Relaxed structures from a DFT study of Ti on Si's site next to interstitial H in SiC (P63mc); 4H polytype

They can include metastable forms, forms that only their symmetry keeps from distorting, and reference structures, such as a clean host or a free molecule. Many lattices were held, and may come from another functional. Learned potentials proposed many of the starting structures, and made any amorphous part.

A supercell with the defect (48 C, 1 H, 47 Si and 1 Ti atoms, charge +1), relaxed in r2SCAN:
97
Lattice="9.2337 5.3311 0 -9.2337 5.3311 0 0 5.3311 10.0772" pbc="T T T"
Si -4.615 7.995 0.001
Si -1.533 7.997 0.001
Si 4.615 7.997 0.018
C -1.51 2.673 1.868
C 1.536 2.665 1.88
C -0.001 5.33 1.888
C 3.068 5.297 1.865
C 6.162 5.304 1.875
C -6.185 5.355 1.87
C -3.053 5.354 1.872
C -4.619 7.996 1.892
C -1.539 7.996 1.887
C 1.504 8.004 1.864
C -0.003 10.662 1.887
C 4.61 7.997 2.022
Si 0.019 1.773 2.523
Si -1.533 4.445 2.521
Si 1.525 4.425 2.523
Si 4.616 4.435 2.521
Si -4.619 4.588 2.475
Si 2.95 7.034 2.472
Si 6.275 7.041 2.483
Si -6.166 7.129 2.525
Si -3.071 7.127 2.528
Si -0.022 7.103 2.525
Si -1.527 9.758 2.525
Si 1.53 9.776 2.518
Ti 4.598 8.005 4.181
C -1.542 4.442 4.412
C 1.525 4.422 4.415
C 2.918 7.017 4.359
C 6.295 7.026 4.367
C -6.168 7.131 4.417
C -3.069 7.129 4.419
C -0.027 7.106 4.416
C -4.618 9.774 4.414
C -1.529 9.757 4.416
C 1.54 9.772 4.409
C 4.614 9.954 4.362
C 0.019 12.437 4.414
Si -0.001 5.332 5.036
Si 3.062 5.298 5.045
Si -3.06 5.359 5.045
Si -7.696 7.997 5.045
Si -4.619 7.996 5.04
Si -1.542 7.998 5.046
Si 1.5 7.999 5.037
Si 7.725 8.001 5.041
Si -3.067 10.632 5.045
Si -0.002 10.664 5.036
Si 3.057 10.694 5.04
H 4.854 7.873 6.033
C -0.002 5.331 6.922
C -4.618 7.996 6.932
C -1.541 7.998 6.935
C 1.536 7.995 6.917
C -6.156 10.659 6.932
C -3.078 10.658 6.933
C 0 10.663 6.922
C 3.079 10.666 6.926
C 6.154 10.662 6.934
C -1.54 13.327 6.924
C 1.539 13.329 6.934
C 4.632 7.987 7.087
Si -1.536 6.223 7.556
Si 1.534 6.22 7.551
Si -6.156 8.88 7.565
Si -3.081 8.879 7.565
Si -0.002 8.889 7.552
Si 3.058 8.894 7.552
Si 6.186 8.901 7.598
Si -4.617 11.516 7.596
Si -1.536 11.552 7.554
Si 1.534 11.553 7.554
Si 4.616 11.557 7.563
Si 0 14.22 7.553
C 1.533 6.223 9.443
C 0.004 8.891 9.443
C 3.078 8.88 9.443
C -1.535 11.555 9.447
C 1.538 11.551 9.448
C -0.005 14.222 9.444
C -1.539 6.222 9.451
C -6.155 8.884 9.475
C -3.082 8.883 9.476
C 6.165 8.888 9.472
C -4.618 11.54 9.475
C 4.617 11.556 9.476
Si -0.001 5.333 10.07
Si -1.524 7.999 10.059
Si 1.538 7.997 10.067
Si 3.072 10.65 10.059
Si -6.169 10.67 10.068
Si -3.066 10.669 10.069
Si 0.001 10.663 10.071
Si 6.164 10.657 10.071
Si 1.524 13.329 10.057

A supercell with the defect (48 C, 1 H, 47 Si and 1 Ti atoms, charge +1), relaxed in HSE06:
97
Lattice="9.2337 5.3311 0 -9.2337 5.3311 0 0 5.3311 10.0772" pbc="T T T"
Si -4.615 7.995 0
Si -1.533 7.997 0.001
Si 4.615 7.998 0.02
C -1.51 2.674 1.868
C 1.536 2.665 1.88
C -0.001 5.331 1.888
C 3.068 5.296 1.865
C 6.162 5.304 1.875
C -6.186 5.355 1.87
C -3.052 5.354 1.872
C -4.619 7.996 1.892
C -1.539 7.996 1.888
C 1.503 8.004 1.864
C -0.003 10.662 1.887
C 4.61 7.998 2.024
Si 0.018 1.773 2.522
Si -1.533 4.445 2.521
Si 1.525 4.425 2.523
Si 4.616 4.435 2.521
Si -4.619 4.59 2.473
Si 2.948 7.033 2.471
Si 6.276 7.04 2.482
Si -6.166 7.129 2.525
Si -3.071 7.127 2.528
Si -0.022 7.103 2.525
Si -1.527 9.759 2.525
Si 1.529 9.776 2.518
Ti 4.597 8.006 4.174
C -1.542 4.443 4.412
C 1.525 4.423 4.415
C 2.923 7.02 4.359
C 6.289 7.03 4.367
C -6.168 7.13 4.417
C -3.07 7.128 4.42
C -0.026 7.106 4.416
C -4.619 9.773 4.414
C -1.53 9.758 4.417
C 1.539 9.773 4.409
C 4.614 9.948 4.361
C 0.018 12.437 4.414
Si -0.001 5.333 5.036
Si 3.062 5.298 5.045
Si -3.06 5.359 5.045
Si -7.697 7.998 5.045
Si -4.62 7.996 5.041
Si -1.542 7.998 5.046
Si 1.5 7.999 5.036
Si 7.724 8.001 5.04
Si -3.067 10.632 5.045
Si -0.003 10.664 5.036
Si 3.056 10.695 5.04
H 4.867 7.86 6.035
C -0.003 5.332 6.922
C -4.618 7.997 6.933
C -1.541 7.998 6.935
C 1.536 7.995 6.917
C -6.156 10.659 6.933
C -3.079 10.659 6.934
C 0 10.663 6.922
C 3.08 10.666 6.926
C 6.153 10.662 6.934
C -1.54 13.327 6.924
C 1.539 13.329 6.934
C 4.633 7.986 7.086
Si -1.537 6.223 7.556
Si 1.534 6.22 7.551
Si -6.156 8.88 7.565
Si -3.081 8.88 7.566
Si -0.002 8.89 7.552
Si 3.059 8.893 7.551
Si 6.186 8.9 7.599
Si -4.617 11.516 7.599
Si -1.536 11.552 7.554
Si 1.534 11.553 7.554
Si 4.616 11.557 7.564
Si 0 14.22 7.552
C 1.533 6.224 9.443
C 0.005 8.892 9.443
C 3.078 8.88 9.442
C -1.535 11.556 9.447
C 1.538 11.551 9.448
C -0.005 14.222 9.444
C -1.539 6.222 9.451
C -6.155 8.884 9.476
C -3.082 8.883 9.477
C 6.165 8.888 9.474
C -4.618 11.539 9.477
C 4.617 11.556 9.477
Si -0.001 5.333 10.07
Si -1.524 7.999 10.059
Si 1.538 7.997 10.067
Si 3.072 10.649 10.058
Si -6.17 10.67 10.067
Si -3.065 10.669 10.068
Si 0.001 10.663 10.07
Si 6.164 10.657 10.07
Si 1.524 13.329 10.056

A supercell with the defect (48 C, 1 H, 47 Si and 1 Ti atoms, charge +1), relaxed in PBEsol:
97
Lattice="9.2337 5.3311 0 -9.2337 5.3311 0 0 5.3311 10.0772" pbc="T T T"
Si -1.534 7.997 0.001
Si 4.614 7.998 0.026
C -1.513 2.676 1.871
C 1.536 2.667 1.876
C -0.002 5.332 1.889
C 3.068 5.295 1.863
C 6.159 5.306 1.878
C -6.189 5.356 1.871
C -3.053 5.354 1.873
C -4.621 7.996 1.891
C -1.541 7.998 1.888
C 1.501 8.006 1.865
C -0.006 10.664 1.888
C 4.607 7.999 2.026
Si 0.016 1.775 2.522
Si -1.534 4.447 2.523
Si 1.524 4.427 2.523
Si 4.614 4.436 2.523
Si -4.621 4.587 2.477
Si 2.951 7.035 2.472
Si 6.267 7.046 2.488
Si -6.168 7.129 2.525
Si -3.073 7.128 2.529
Si -0.023 7.104 2.526
Si -1.53 9.761 2.527
Si 1.527 9.777 2.52
Ti 4.587 8.011 4.186
C -1.543 4.445 4.414
C 1.523 4.424 4.415
C 2.915 7.018 4.361
C 6.284 7.032 4.378
C -6.171 7.133 4.416
C -3.072 7.13 4.42
C -0.03 7.107 4.415
C -4.62 9.773 4.415
C -1.531 9.76 4.417
C 1.537 9.774 4.41
C 4.612 9.956 4.365
C 0.016 12.439 4.414
Si -0.002 5.335 5.037
Si 3.062 5.297 5.047
Si -3.06 5.361 5.048
Si -7.698 7.999 5.046
Si -4.622 7.996 5.042
Si -1.544 8 5.048
Si 1.495 8.001 5.036
Si 7.724 8.005 5.042
Si -3.07 10.63 5.048
Si -0.005 10.666 5.036
Si 3.053 10.698 5.041
H 4.992 7.782 6.018
C -0.004 5.332 6.922
C -4.619 7.997 6.933
C -1.542 7.999 6.936
C 1.534 7.994 6.915
C -6.158 10.658 6.935
C -3.079 10.658 6.936
C -0.001 10.664 6.922
C 3.08 10.668 6.925
C 6.153 10.664 6.936
C -1.541 13.328 6.925
C 1.539 13.329 6.935
C 4.642 7.98 7.049
Si 3.067 8.889 7.528
Si -1.537 6.224 7.558
Si 1.532 6.22 7.551
Si -6.157 8.88 7.567
Si -3.083 8.879 7.568
Si -0.002 8.891 7.552
Si 6.185 8.902 7.598
Si -4.619 11.516 7.599
Si -1.537 11.552 7.555
Si 1.533 11.552 7.555
Si 4.615 11.559 7.565
Si -0.001 14.221 7.553
C 1.531 6.224 9.442
C 0.004 8.892 9.443
C 3.083 8.877 9.428
C -1.536 11.556 9.447
C 1.538 11.55 9.448
C -0.006 14.222 9.445
C -1.54 6.223 9.452
C -6.155 8.884 9.477
C -3.083 8.883 9.478
C 6.163 8.889 9.473
C -4.619 11.54 9.477
C 4.616 11.558 9.477
Si -0.002 5.333 10.071
Si -1.525 8 10.061
Si 1.541 7.998 10.062
Si 3.073 10.647 10.053
Si -6.171 10.67 10.068
Si -3.066 10.669 10.069
Si 0.001 10.664 10.072
Si 6.162 10.659 10.072
Si -4.615 13.326 10.076
Si 1.523 13.329 10.057

A supercell with the defect (48 C, 1 H, 47 Si and 1 Ti atoms, charge +1), relaxed in RPBE:
97
Lattice="9.2337 5.3311 0 -9.2337 5.3311 0 0 5.3311 10.0772" pbc="T T T"
Si -4.615 7.995 -0.001
Si -1.533 7.997 0.001
Si 4.614 7.998 0.024
C -1.512 2.676 1.87
C 1.536 2.667 1.877
C -0.001 5.332 1.888
C 3.068 5.294 1.862
C 6.159 5.305 1.877
C -6.189 5.356 1.871
C -3.052 5.354 1.873
C -4.62 7.996 1.892
C -1.541 7.997 1.888
C 1.501 8.007 1.864
C -0.005 10.663 1.887
C 4.608 7.999 2.021
Si 0.017 1.774 2.522
Si -1.533 4.446 2.523
Si 1.524 4.426 2.523
Si 4.614 4.436 2.522
Si -4.621 4.587 2.475
Si 2.95 7.035 2.471
Si 6.269 7.045 2.486
Si -6.167 7.129 2.525
Si -3.072 7.127 2.529
Si -0.023 7.104 2.526
Si -1.529 9.761 2.527
Si 1.528 9.777 2.519
Ti 4.589 8.01 4.195
C -1.543 4.444 4.413
C 1.522 4.423 4.414
C 2.911 7.015 4.361
C 6.291 7.029 4.375
C -6.17 7.134 4.416
C -3.071 7.131 4.42
C -0.031 7.106 4.415
C -4.62 9.774 4.414
C -1.53 9.759 4.417
C 1.538 9.773 4.409
C 4.612 9.961 4.365
C 0.018 12.438 4.414
Si -0.003 5.334 5.036
Si 3.06 5.296 5.047
Si -3.059 5.362 5.047
Si -7.698 7.999 5.046
Si -4.621 7.997 5.041
Si -1.544 7.999 5.048
Si 1.494 8 5.036
Si 7.726 8.003 5.041
Si -3.068 10.63 5.047
Si -0.004 10.665 5.036
Si 3.053 10.699 5.04
H 4.96 7.8 6.029
C -0.004 5.332 6.922
C -4.619 7.997 6.933
C -1.542 7.999 6.936
C 1.535 7.994 6.915
C -6.157 10.659 6.934
C -3.079 10.658 6.935
C -0.001 10.663 6.922
C 3.08 10.667 6.925
C 6.153 10.663 6.936
C -1.54 13.328 6.925
C 1.539 13.329 6.935
C 4.64 7.981 7.06
Si 3.064 8.89 7.533
Si -1.537 6.224 7.558
Si 1.533 6.22 7.551
Si -6.157 8.88 7.567
Si -3.082 8.879 7.568
Si -0.002 8.89 7.552
Si 6.186 8.902 7.599
Si -4.618 11.515 7.601
Si -1.537 11.552 7.555
Si 1.533 11.552 7.554
Si 4.616 11.558 7.565
Si -0.001 14.221 7.553
C 1.532 6.224 9.442
C 0.005 8.892 9.443
C 3.083 8.877 9.43
C -1.535 11.556 9.447
C 1.538 11.551 9.448
C -0.006 14.222 9.444
C -1.54 6.223 9.452
C -6.155 8.884 9.476
C -3.083 8.883 9.478
C 6.164 8.889 9.473
C -4.619 11.539 9.478
C 4.616 11.558 9.476
Si -0.002 5.333 10.071
Si -1.525 8 10.06
Si 1.54 7.998 10.063
Si 3.073 10.648 10.054
Si -6.171 10.67 10.068
Si -3.066 10.669 10.069
Si 0.001 10.664 10.071
Si 6.163 10.659 10.071
Si 1.524 13.329 10.056
